Relaxed point defects in BaTiLi2Se4 (I-42m)

Each is one defect in a periodic cell, named by the atoms that it adds and removes. Nearby atoms may have rearranged, and its site needn't be the most stable one. Unless it was free, the lattice is the bulk crystal's, which may come from another functional.

Ba in place of one Li atom (Ba7Li11Se24Ti6, charge +1), loosely relaxed in r2SCAN+rVV10:
48
Lattice="-7.0111 0 8.4173 -7.0111 0 -8.4173 -3.5055 -10.5166 -4.2087" pbc="T T T"
Se -8.861 -9.476 -9.741
Ba -7.063 -0.135 -8.394
Se -11.929 -9.066 -7.296
Se -9.143 -4.985 -7.272
Li -10.545 -7.026 -6.406
Li -7.028 -10.46 -6.251
Li -14.035 -10.378 -6.273
Li -7.014 -3.714 -6.255
Se -12.587 -5.656 -5.764
Se -8.468 -8.338 -5.741
Se -8.325 -1.567 -5.526
Se -5.508 -5.755 -5.368
Ti -13.91 -6.926 -4.259
Ba -10.429 -10.492 -4.18
Ti -7.125 -7.102 -4.232
Ba -10.578 -3.565 -4.191
Ba -3.515 -3.317 -4.213
Ti -6.985 -0.105 -4.202
Se -15.049 -5.291 -2.956
Se -6.008 -8.742 -2.913
Se -12.594 -8.378 -2.902
Se -8.42 -5.628 -2.877
Se -5.663 -1.342 -2.69
Ba -3.514 -7.004 -2.25
Li -10.508 -7.01 -2.198
Li -7.222 -3.359 -2.22
Li -13.865 -3.345 -1.9
Se -11.808 -4.924 -1.365
Se -2.171 -2.104 -1.403
Se -9.224 -9.092 -1.314
Se -5.181 -4.582 -1.272
Se -9.196 -1.992 -1.321
Ti -10.542 -10.51 0.047
Ba -13.86 -7.083 -0.029
Ba -7.176 -6.936 -0.005
Ti -10.486 -3.504 0.005
Ti -3.551 -3.418 0.024
Se -11.975 -2.262 1.371
Se -11.886 -9.164 1.475
Se -9.149 -4.825 1.466
Se -4.84 -2.081 1.516
Li -10.385 -0.151 1.788
Li -10.5 -7.006 2.018
Li -6.987 -3.495 2.112
Li -3.566 -0.138 2.547
Se -8.351 -1.355 2.804
Se -8.502 -8.303 3.033
Se -5.566 -1.311 5.608

Ti in place of one Se atom (Ba6Li12Se23Ti7, charge +2), loosely relaxed in r2SCAN+rVV10:
48
Lattice="-7.0111 0 8.4173 -7.0111 0 -8.4173 -3.5055 -10.5166 -4.2087" pbc="T T T"
Li -10.513 -6.545 -9.16
Ti -10.597 -10.097 -8.966
Ba -6.979 -7.129 -8.169
Se -9.26 -4.999 -7.158
Se -11.639 -8.867 -7.144
Li -7.088 -3.558 -6.384
Li -10.401 -6.956 -5.934
Se -8.431 -1.355 -5.76
Se -5.65 -5.678 -5.568
Se -12.685 -5.578 -5.471
Se -8.025 -8.58 -5.161
Ba -10.431 -3.52 -4.29
Ba -10.658 -10.439 -4.22
Ti -14.043 -6.975 -4.006
Ti -6.63 -7.087 -3.947
Se -5.404 -0.87 -3.581
Ti -16.067 -8.255 -2.898
Se -8.191 -5.667 -2.829
Se -4.677 -8.275 -2.588
Se -13.469 -8.804 -2.519
Se -15.654 -5.832 -2.525
Li -13.971 -3.649 -2.395
Li -7.038 -3.316 -2.322
Li -3.414 -0.073 -2.204
Li -10.513 -0.03 -2.155
Li -10.218 -6.841 -1.828
Se -2.208 -2.291 -1.627
Se -11.932 -5.028 -1.484
Se -9.122 -2.124 -1.458
Se -9.107 -9.092 -1.439
Se -5.082 -4.691 -1.403
Ti -10.541 -3.574 -0.134
Ti -3.581 -3.451 -0.059
Ba -7.012 -6.961 0.149
Se -11.957 -2.26 1.247
Se -11.795 -9.22 1.35
Se -9.224 -4.932 1.328
Se -4.936 -2.047 1.275
Li -6.998 -3.501 2.021
Li -3.542 -0.019 1.973
Li -10.567 -7.067 2.156
Li -10.91 -0.383 2.705
Se -8.397 -1.428 2.783
Se -8.518 -8.412 3.033
Ba -10.55 -3.585 4.123
Ti -6.972 -0.046 4.096
Se -5.567 -1.435 5.439
Ba -7.137 -0.422 8.14

Ti in place of one Se atom (Ba6Li12Se23Ti7, charge +4, atomic moments summing to 1.6 μB), loosely relaxed in r2SCAN+rVV10:
48
Lattice="-7.0111 0 8.4173 -7.0111 0 -8.4173 -3.5055 -10.5166 -4.2087" pbc="T T T"
Li -10.409 -6.359 -9.238
Ti -11.104 -9.82 -9.08
Se -8.693 -9.754 -9.018
Se -9.254 -5.011 -7.216
Se -11.845 -9.063 -6.973
Li -6.775 -10.423 -6.711
Li -7.113 -3.658 -6.323
Li -10.345 -7.065 -6.001
Se -12.622 -5.654 -5.547
Se -8.389 -1.415 -5.546
Se -5.687 -5.728 -5.43
Se -8.069 -8.643 -5.326
Ba -3.576 -3.596 -4.264
Ba -10.491 -3.599 -4.2
Ti -13.954 -6.954 -4.101
Ti -6.766 -7.208 -3.969
Se -8.386 -5.895 -2.852
Se -12.571 -1.462 -2.88
Se -12.949 -8.57 -2.664
Ti -15.989 -8.328 -2.668
Se -15.525 -5.805 -2.622
Se -4.653 -8.246 -2.548
Li -14.016 -3.568 -2.271
Li -10.51 -0.065 -2.109
Li -10.517 -7.103 -1.897
Li -7.421 -3.816 -1.8
Se -2.385 -2.157 -1.614
Se -11.901 -4.964 -1.468
Se -9.018 -9.186 -1.438
Se -5.144 -4.697 -1.403
Se -9.155 -2.128 -1.345
Ti -10.56 -3.592 -0.038
Ti -3.646 -3.452 -0.039
Ba -7.059 -0.025 0.1
Ba -13.826 -7.013 0.211
Ba -7.106 -7.034 0.178
Se -11.649 -9.13 1.374
Se -9.225 -4.963 1.401
Se -12.022 -2.322 1.357
Se -4.977 -2.19 1.422
Li -10.445 -0.432 1.959
Li -7.069 -3.57 2.122
Li -3.618 -0.264 2.175
Li -10.493 -7.054 2.316
Se -8.373 -1.469 2.9
Se -8.454 -8.479 3.169
Ti -6.9 -0.067 4.155
Ba -7.162 -0.461 8.17

Ti in place of one Se atom (Ba6Li12Se23Ti7, charge +3, atomic moments summing to 2.3 μB), loosely relaxed in r2SCAN+rVV10:
48
Lattice="-7.0111 0 8.4173 -7.0111 0 -8.4173 -3.5055 -10.5166 -4.2087" pbc="T T T"
Li -10.417 -6.365 -9.32
Ti -11.088 -9.81 -9.114
Se -8.65 -9.845 -8.927
Se -9.267 -5.006 -7.236
Se -11.841 -9.063 -6.983
Li -6.817 -10.41 -6.713
Li -7.106 -3.653 -6.335
Li -10.361 -7.076 -6.039
Se -8.387 -1.423 -5.58
Se -5.69 -5.734 -5.452
Se -12.621 -5.648 -5.54
Se -8.095 -8.643 -5.33
Ba -10.454 -3.589 -4.214
Ba -3.572 -3.598 -4.245
Ba -10.579 -10.515 -4.136
Ti -13.983 -6.962 -4.101
Ti -6.773 -7.214 -3.964
Se -12.581 -1.473 -2.87
Se -8.395 -5.896 -2.827
Se -12.932 -8.554 -2.65
Ti -15.916 -8.43 -2.575
Se -15.53 -5.797 -2.622
Se -4.78 -8.21 -2.548
Li -14.034 -3.587 -2.236
Li -10.512 -0.048 -2.117
Li -10.523 -7.113 -1.885
Li -7.448 -3.836 -1.776
Se -2.388 -2.14 -1.616
Se -11.898 -4.958 -1.465
Se -9.019 -9.211 -1.418
Se -5.151 -4.663 -1.405
Se -9.156 -2.12 -1.348
Ti -10.557 -3.587 -0.038
Ti -3.647 -3.431 -0.047
Ba -7.072 -7.057 0.165
Ba -13.849 -7.012 0.205
Se -11.67 -9.127 1.351
Se -9.202 -4.967 1.382
Se -12.004 -2.31 1.361
Se -4.964 -2.161 1.422
Li -10.435 -0.415 2.006
Li -7.04 -3.584 2.114
Li -3.564 -0.211 2.094
Li -10.487 -7.068 2.339
Se -8.353 -1.487 2.884
Se -8.445 -8.513 3.171
Ti -6.908 -0.079 4.167
Ba -7.163 -0.377 8.212

Ti in place of one Se atom (Ba6Li12Se23Ti7, charge +1, atomic moments summing to 0.6 μB), loosely relaxed in r2SCAN+rVV10:
48
Lattice="-7.0111 0 8.4173 -7.0111 0 -8.4173 -3.5055 -10.5166 -4.2087" pbc="T T T"
Li -10.508 -6.57 -9.177
Ti -10.522 -10.054 -8.992
Ba -6.999 -7.128 -8.191
Se -11.643 -8.863 -7.151
Se -9.257 -4.985 -7.151
Li -7.095 -3.532 -6.38
Li -10.431 -6.954 -5.975
Se -8.414 -1.338 -5.773
Se -5.655 -5.673 -5.57
Se -12.677 -5.573 -5.453
Se -8.068 -8.568 -5.185
Ba -10.45 -3.504 -4.293
Ba -10.681 -10.416 -4.214
Ti -6.649 -7.094 -3.965
Ti -14.059 -7.001 -4.026
Se -5.362 -0.879 -3.608
Ti -16.125 -8.306 -2.813
Se -8.203 -5.668 -2.823
Se -4.794 -8.263 -2.603
Se -13.438 -8.782 -2.518
Se -15.618 -5.832 -2.531
Li -13.971 -3.659 -2.352
Li -7.043 -3.338 -2.315
Li -3.431 -0.053 -2.202
Li -10.498 -0.001 -2.166
Li -10.226 -6.857 -1.843
Se -2.202 -2.261 -1.61
Se -11.906 -5.029 -1.472
Se -9.111 -2.112 -1.467
Se -9.107 -9.101 -1.441
Se -5.082 -4.673 -1.377
Ti -10.505 -3.594 -0.13
Ti -3.576 -3.427 -0.045
Ba -6.995 -6.987 0.166
Se -11.942 -2.302 1.235
Se -11.804 -9.216 1.342
Se -9.196 -4.949 1.345
Se -4.956 -2.023 1.271
Li -6.985 -3.511 2.031
Li -3.514 -0.023 1.951
Li -10.556 -7.081 2.181
Li -10.933 -0.377 2.64
Se -8.395 -1.443 2.794
Se -8.519 -8.443 3.033
Ba -10.541 -3.606 4.141
Ti -6.971 -0.055 4.11
Se -5.567 -1.445 5.453
Ba -7.12 -0.397 8.154

Ti in place of one Se atom (Ba6Li12Se23Ti7, charge +5, atomic moments summing to 0.9 μB), loosely relaxed in r2SCAN+rVV10:
48
Lattice="-7.0111 0 8.4173 -7.0111 0 -8.4173 -3.5055 -10.5166 -4.2087" pbc="T T T"
Ti -11.099 -9.806 -9.101
Se -8.693 -9.741 -9.092
Li -10.454 -6.407 -9.138
Ba -6.821 -7.019 -8.17
Se -9.251 -5.015 -7.207
Se -11.83 -9.041 -7.003
Li -6.739 -10.44 -6.69
Li -7.131 -3.664 -6.32
Li -10.27 -7.076 -5.954
Se -12.597 -5.668 -5.578
Se -8.394 -1.394 -5.515
Se -5.706 -5.718 -5.412
Se -8.052 -8.657 -5.328
Ba -3.614 -3.555 -4.251
Ba -10.483 -3.598 -4.198
Ti -13.923 -6.898 -4.105
Ti -6.771 -7.211 -3.961
Se -8.391 -5.89 -2.866
Se -12.553 -1.435 -2.873
Ti -15.86 -8.266 -2.76
Se -13.047 -8.566 -2.649
Se -4.574 -8.229 -2.563
Se -15.569 -5.829 -2.58
Li -14.007 -3.513 -2.243
Li -10.453 -0.119 -2.173
Li -10.488 -7.077 -1.862
Li -7.393 -3.803 -1.845
Se -2.375 -2.185 -1.616
Se -9.035 -9.182 -1.451
Se -11.931 -4.983 -1.493
Se -5.134 -4.727 -1.404
Se -9.151 -2.154 -1.316
Ti -10.581 -3.622 -0.045
Ti -3.647 -3.469 -0.04
Ba -7.122 -7.019 0.139
Ba -7.04 -0.042 0.095
Se -12.048 -2.346 1.339
Se -11.635 -9.117 1.385
Se -9.245 -4.97 1.43
Se -4.981 -2.212 1.429
Li -10.444 -0.495 1.903
Li -7.097 -3.55 2.11
Li -3.653 -0.282 2.204
Li -10.552 -7.021 2.309
Se -8.382 -1.453 2.909
Se -8.479 -8.466 3.196
Ti -6.901 -0.057 4.162
Ba -7.205 -0.473 8.182

Ti in place of one Li atom (Ba6Li11Se24Ti7, charge +2, atomic moments summing to 0.9 μB), loosely relaxed in r2SCAN+rVV10:
48
Lattice="-7.0111 0 8.4173 -7.0111 0 -8.4173 -3.5055 -10.5166 -4.2087" pbc="T T T"
Se -9.188 -9.046 -9.81
Ti -10.584 -10.504 -8.397
Se -11.914 -9.12 -7.017
Se -9.099 -4.886 -7.013
Li -6.984 -10.504 -6.317
Li -10.513 -7.003 -6.286
Li -6.994 -3.453 -6.284
Se -12.695 -5.649 -5.558
Se -8.428 -1.351 -5.58
Se -8.345 -8.365 -5.55
Se -5.622 -5.596 -5.546
Ba -10.511 -10.506 -4.202
Ti -14.027 -7.073 -4.206
Ti -7.01 -6.952 -4.192
Ba -10.53 -3.532 -4.204
Se -12.657 -8.394 -2.799
Se -5.547 -8.354 -2.791
Se -8.367 -5.606 -2.797
Se -5.64 -1.332 -2.846
Li -7.059 -3.454 -2.163
Li -10.517 -6.995 -2.109
Ti -3.509 -7.026 -2.118
Li -13.986 -3.452 -2.103
Li -10.519 -0.049 -2.093
Se -9.119 -9.132 -1.433
Se -4.839 -4.99 -1.408
Se -11.923 -4.871 -1.403
Se -2.129 -2.171 -1.421
Se -9.141 -2.131 -1.368
Ti -10.497 -10.5 -0.031
Ba -13.939 -7 0.049
Ti -10.542 -3.5 -0.005
Ti -3.441 -3.541 0.006
Ba -7.112 -7.017 0.067
Se -4.89 -2.208 1.316
Se -11.866 -9.146 1.393
Se -9.193 -4.886 1.397
Se -11.906 -2.086 1.376
Li -10.434 -0.037 1.991
Li -7.059 -3.517 2.077
Li -10.522 -7.018 2.158
Li -3.589 -0.1 2.183
Se -8.352 -1.371 2.8
Se -8.404 -8.441 2.87
Ba -10.508 -3.405 4.145
Se -8.497 -5.683 5.61
Se -5.619 -1.369 5.55
Ba -7.025 -0.079 8.367

Ti in place of one Ba atom (Ba5Li12Se24Ti7, charge +2), relaxed in r2SCAN+rVV10:
48
Lattice="-7.0111 0 8.4173 -7.0111 0 -8.4173 -3.5055 -10.5166 -4.2087" pbc="T T T"
Se -9.195 -9.052 -9.482
Se -9.15 -4.862 -7.023
Se -12.024 -9.183 -6.882
Li -7.163 -3.184 -6.572
Li -10.58 -7.071 -6.497
Li -6.985 -10.436 -6.284
Se -8.335 -8.335 -5.592
Se -12.791 -5.711 -5.553
Se -5.715 -5.48 -5.611
Se -8.418 -1.42 -5.313
Ti -6.782 -7.141 -4.285
Ba -10.461 -3.665 -4.193
Ti -14.11 -7.074 -4.114
Ba -3.505 -3.473 -4.089
Ti -7.044 -0.012 -4.022
Se -5.014 -8.889 -3.654
Se -12.653 -8.36 -2.758
Se -8.151 -5.858 -2.783
Se -15.357 -5.565 -2.756
Se -5.569 -1.389 -2.677
Li -14.402 -10.297 -2.363
Li -3.371 -7.156 -2.232
Li -10.397 -7.103 -2.154
Li -6.904 -3.601 -2.128
Li -10.579 -0.119 -1.955
Li -13.964 -3.431 -1.857
Se -8.97 -9.269 -1.517
Se -11.836 -4.894 -1.439
Se -9.142 -2.252 -1.422
Se -4.779 -5.007 -1.313
Se -1.942 -1.837 -1.073
Ti -10.708 -3.349 -0.052
Ba -13.99 -6.968 0.03
Ti -3.483 -3.485 0.033
Ba -7.021 -0.034 -0.006
Ba -7.163 -7.024 0.159
Se -12.451 -1.565 0.549
Se -11.734 -9.181 1.327
Se -9.398 -4.761 1.433
Se -4.933 -2.268 1.446
Li -3.201 -0.254 1.739
Li -7.172 -3.533 2.158
Li -10.624 -6.972 2.394
Se -8.589 -1.319 2.731
Se -8.626 -8.603 3.086
Ti -10.551 -10.496 3.288
Ti -7.025 -0.013 3.962
Se -5.789 -1.306 5.543

Ti in place of one Ba atom (Ba5Li12Se24Ti7, charge +1, atomic moments summing to 0.9 μB), loosely relaxed in r2SCAN+rVV10:
48
Lattice="-7.0111 0 8.4173 -7.0111 0 -8.4173 -3.5055 -10.5166 -4.2087" pbc="T T T"
Se -9.165 -9.066 -9.519
Se -9.145 -4.866 -7.014
Se -12.01 -9.179 -6.915
Li -7.137 -3.219 -6.551
Li -10.574 -7.057 -6.483
Li -6.997 -10.447 -6.309
Se -8.349 -8.332 -5.604
Se -12.77 -5.692 -5.566
Se -5.721 -5.471 -5.614
Se -8.423 -1.409 -5.369
Ti -6.812 -7.117 -4.275
Ba -10.479 -3.618 -4.197
Ti -14.099 -7.061 -4.128
Ba -3.489 -3.467 -4.078
Ti -7.042 -0.01 -4.059
Se -5.102 -8.786 -3.557
Se -12.649 -8.373 -2.77
Se -8.199 -5.829 -2.782
Se -15.368 -5.584 -2.755
Se -5.597 -1.398 -2.707
Li -14.368 -10.343 -2.367
Li -3.408 -7.17 -2.235
Li -10.411 -7.1 -2.146
Li -6.915 -3.613 -2.121
Li -10.583 -0.107 -1.96
Li -13.973 -3.439 -1.866
Se -9 -9.267 -1.515
Se -11.829 -4.907 -1.436
Se -9.133 -2.248 -1.42
Se -4.792 -5.006 -1.317
Se -2.002 -1.904 -1.147
Ba -13.994 -6.976 0.027
Ti -3.48 -3.491 0.028
Ti -10.68 -3.376 -0.041
Ba -7.025 -0.031 -0.042
Ba -7.148 -7.036 0.16
Se -12.374 -1.668 0.646
Se -11.763 -9.155 1.344
Se -9.372 -4.778 1.448
Se -4.933 -2.239 1.425
Li -3.208 -0.2 1.711
Li -7.152 -3.527 2.145
Li -10.632 -6.987 2.415
Se -8.549 -1.314 2.731
Se -8.588 -8.555 3.064
Ti -10.533 -10.498 3.359
Ti -7.022 -0.008 4.026
Se -5.758 -1.331 5.565

One interstitial Li atom (Ba16Li33Se64Ti16, charge +1), relaxed in r2SCAN+rVV10:
129
Lattice="0 -14.0221 8.4173 14.0221 0 8.4173 -14.0221 0 8.4173" pbc="T T T"
Li 3.504 0 2.245
Se -1.393 -1.368 2.812
Ti -0.019 -0.001 4.208
Se -5.693 -1.394 5.541
Se -1.386 -5.633 5.578
Se 1.366 -1.395 5.567
Li 3.51 -0.003 6.175
Li -0.009 -10.464 6.303
Li 3.526 -6.994 6.333
Li -0.01 -3.518 6.294
Li 7.008 -3.471 6.348
Li -3.537 -0.011 6.286
Se -2.125 -9.134 7.035
Se -4.885 -4.89 7.036
Se 2.132 -4.881 7.019
Se -9.096 -2.185 7.034
Se -2.155 -2.136 7.009
Se 4.861 -2.059 7.082
Li -10.53 -0.012 7.083
Ba -0.049 -13.973 8.44
Ti -3.504 -10.51 8.415
Ti 3.5 -10.513 8.423
Ba -7.009 -7.011 8.415
Ba -0.002 -7.012 8.417
Ti -10.508 -3.513 8.421
Ti -3.504 -3.516 8.417
Ti 3.502 -3.514 8.411
Ti 10.518 -3.475 8.415
Ba -6.965 -0.051 8.441
Ba -0.046 -0.051 8.394
Se -11.868 -2.053 9.745
Se -2.155 -11.888 9.825
Se -4.887 -9.137 9.794
Se 2.131 -9.144 9.813
Se -9.144 -4.883 9.814
Se -2.126 -4.891 9.797
Se 4.891 -4.887 9.791
Se 2.088 -2.185 9.794
Se -4.856 -2.138 9.824
Se 9.108 -2.112 9.799
Li -3.537 -14.013 10.549
Li -7.002 -10.467 10.531
Li -0.013 -10.504 10.54
Li -3.507 -7.014 10.524
Li 3.525 -7.032 10.499
Li 10.515 -7.011 10.525
Li -0.01 -3.56 10.531
Li -7.002 -3.521 10.54
Li 6.974 -3.472 10.532
Li -3.472 -0.018 10.554
Se -8.393 -8.35 11.24
Se 5.648 -8.42 11.223
Se 1.38 -5.675 11.241
Se -12.658 -5.605 11.218
Se 8.376 -5.627 11.236
Se 5.456 -1.294 11.233
Se -5.694 -12.629 11.292
Se 1.364 -12.628 11.267
Se -1.39 -8.389 11.254
Se -5.624 -5.636 11.252
Se -8.376 -1.395 11.269
Se -1.313 -1.398 11.299
Ba -3.51 -10.514 12.637
Ba 3.507 -10.51 12.626
Ba -10.519 -10.399 12.625
Ti -7.008 -6.994 12.639
Ti -0.003 -7.033 12.641
Ti 7.017 -7.033 12.609
Ba 3.506 -3.629 12.625
Ba -10.517 -3.517 12.624
Ba -3.502 -3.515 12.637
Ba 10.513 -3.511 12.612
Ti -6.987 -0.002 12.625
Ti 0.09 -0.002 12.626
Li 3.534 -0.004 12.63
Ti 6.93 -0.001 12.625
Se -8.568 -12.734 14.019
Se -1.395 -12.656 14.021
Se 5.649 -12.629 13.983
Se -5.648 -8.399 14.012
Se 1.363 -8.421 14.03
Se 8.4 -8.39 13.998
Se -12.642 -8.349 14.009
Se 5.632 -5.676 14.009
Se -8.375 -5.606 14.027
Se -1.364 -5.629 14.013
Se -5.613 -1.37 14.02
Se 1.561 -1.294 14.023
Li -7.051 -10.553 14.715
Li 7.025 -10.505 14.712
Li -3.507 -7.014 14.721
Li 10.518 -7.01 14.722
Li 7.023 -3.559 14.716
Li 0.038 -3.471 14.717
Li 0.006 -10.556 14.769
Li 3.486 -7.031 14.753
Se 9.17 -11.89 15.425
Se 4.88 -9.143 15.438
Se -2.095 -2.111 15.448
Se 2.156 -11.971 15.501
Se -4.917 -11.912 15.451
Se -11.936 -11.843 15.457
Se -2.143 -9.158 15.457
Se -9.134 -9.14 15.46
Se -4.869 -4.868 15.459
Se 2.122 -4.885 15.462
Ba 7.059 -13.975 16.809
Ti -3.506 -10.549 16.833
Ti 3.513 -10.514 16.828
Ba -6.989 -7.014 16.833
Ba -0.023 -7.013 16.833
Li 3.497 -14.019 18.178
Se -9.164 -11.968 18.17
Se -2.098 -11.916 18.218
Se 4.925 -11.843 18.214
Se -4.871 -9.158 18.209
Se 2.118 -9.145 18.206
Se -2.141 -4.866 18.208
Li -7.017 -10.555 18.9
Li 0.025 -10.55 18.95
Li 3.483 -7 18.91
Li 0.007 -3.47 18.896
Se -5.615 -12.656 19.646
Se 1.562 -12.736 19.647
Se -1.366 -8.395 19.656
Ba -3.503 -10.512 21.031
Ti -0.002 -6.991 21.026
Se -1.312 -12.625 22.369
Li -3.468 -14.011 23.11

One Li vacancy (Ba16Li31Se64Ti16, charge -1), relaxed in r2SCAN+rVV10:
127
Lattice="0 -14.0221 8.4173 14.0221 0 8.4173 -14.0221 0 8.4173" pbc="T T T"
Se -1.375 -1.386 2.822
Ba -3.49 -3.508 4.206
Ba 3.497 -3.503 4.209
Ti 0.028 -0.027 4.208
Se -1.372 -5.647 5.598
Se -5.626 -1.384 5.586
Se 1.377 -1.418 5.617
Li -3.502 -7.025 6.323
Li 3.516 -7.027 6.333
Li 0.001 -3.525 6.335
Li 3.486 -0.006 6.28
Li -0.001 -10.516 6.36
Se -2.142 -9.154 7.014
Se -4.886 -4.888 7.031
Se -9.133 -2.118 7.026
Se -2.131 -2.13 7.03
Se 4.887 -2.126 7.03
Se 2.13 -4.906 7.055
Ti -10.504 -3.503 8.409
Ti -3.507 -3.507 8.41
Ti 3.511 -3.507 8.413
Ba -0.002 -0.001 8.399
Ba 0.004 -13.942 8.452
Ba -0.001 -7.09 8.455
Se -2.196 -11.923 9.762
Se -4.893 -9.139 9.787
Se 2.203 -9.108 9.755
Se -9.137 -4.889 9.799
Se -2.124 -4.88 9.784
Se 4.895 -4.877 9.798
Se -11.895 -2.133 9.779
Se -4.883 -2.126 9.794
Se 2.132 -2.125 9.791
Se 9.131 -2.135 9.794
Li -7.004 -10.511 10.517
Li 7.005 -10.519 10.518
Li -3.513 -7.007 10.525
Li 3.514 -6.999 10.509
Li -7.011 -3.505 10.51
Li 0.004 -3.51 10.508
Li 7.012 -3.503 10.525
Li -10.507 -0.006 10.523
Li -3.501 -0.002 10.519
Li 10.511 -0.009 10.506
Se -5.639 -12.64 11.247
Se -8.389 -8.385 11.239
Se -12.648 -5.628 11.238
Se -5.636 -5.622 11.235
Se 1.379 -5.618 11.238
Se 8.397 -5.63 11.234
Se -8.383 -1.385 11.238
Se -1.371 -1.378 11.241
Se 5.629 -1.375 11.237
Se 1.406 -12.709 11.267
Se 5.642 -8.388 11.252
Se -1.401 -8.318 11.275
Ba -10.512 -10.519 12.628
Ba -3.429 -10.519 12.572
Ba 3.431 -10.512 12.572
Ba 10.514 -10.514 12.628
Ti -14.015 -7.014 12.625
Ti -7.002 -7.011 12.618
Ti -0.015 -6.98 12.627
Ti 7.017 -7.003 12.622
Ba -3.495 -3.507 12.626
Ba 3.494 -3.501 12.622
Ti -7.009 0 12.618
Ti 7.016 -0.006 12.622
Se -8.383 -12.65 13.998
Se -1.362 -12.662 14.006
Se 5.608 -12.647 13.975
Se -12.638 -8.394 13.998
Se -5.606 -8.388 13.981
Se 1.365 -8.374 14.011
Se 8.385 -8.385 14.003
Se -8.385 -5.631 13.996
Se -1.375 -5.596 14.031
Se 5.628 -5.629 14.001
Se -5.635 -1.383 14
Se 1.376 -1.365 14.019
Li -0.001 -10.517 14.648
Li -10.52 -14.004 14.741
Li -3.491 -14.019 14.706
Li 10.507 -14.003 14.749
Li -6.991 -10.517 14.695
Li 6.991 -10.518 14.695
Li -3.487 -7.001 14.7
Li 3.491 -7.011 14.707
Li -7.012 -3.506 14.725
Li 7.011 -3.506 14.725
Li 0 -3.487 14.752
Se -11.877 -11.873 15.436
Se -4.869 -11.89 15.431
Se 2.122 -11.892 15.449
Se 9.101 -11.891 15.416
Se -9.096 -9.138 15.412
Se -2.12 -9.135 15.446
Se 4.872 -9.139 15.427
Se -4.885 -4.879 15.452
Se 2.134 -4.876 15.451
Se -2.127 -2.099 15.468
Ba -7.009 -14.009 16.824
Ba 7.014 -14.012 16.821
Ti -10.481 -10.494 16.82
Ti -3.496 -10.516 16.82
Ti 3.507 -10.516 16.82
Ti 10.493 -10.538 16.82
Ba -7.013 -7.019 16.822
Ba 0.003 -7.009 16.819
Ba 7.011 -7.024 16.825
Ti -3.5 -3.502 16.83
Se -9.126 -11.895 18.208
Se -2.13 -11.895 18.215
Se 4.886 -11.89 18.207
Se -4.883 -9.145 18.203
Se 2.133 -9.14 18.211
Se -2.129 -4.888 18.212
Li 3.506 -14.017 18.926
Li 0 -10.515 18.929
Li -3.506 -7.017 18.927
Li 3.502 -7.011 18.938
Li -0.004 -3.497 18.926
Se 1.377 -12.644 19.648
Se -5.629 -12.645 19.652
Se -1.375 -8.384 19.654
Ti 0.004 -14.018 21.043
Se -1.381 -12.64 22.411
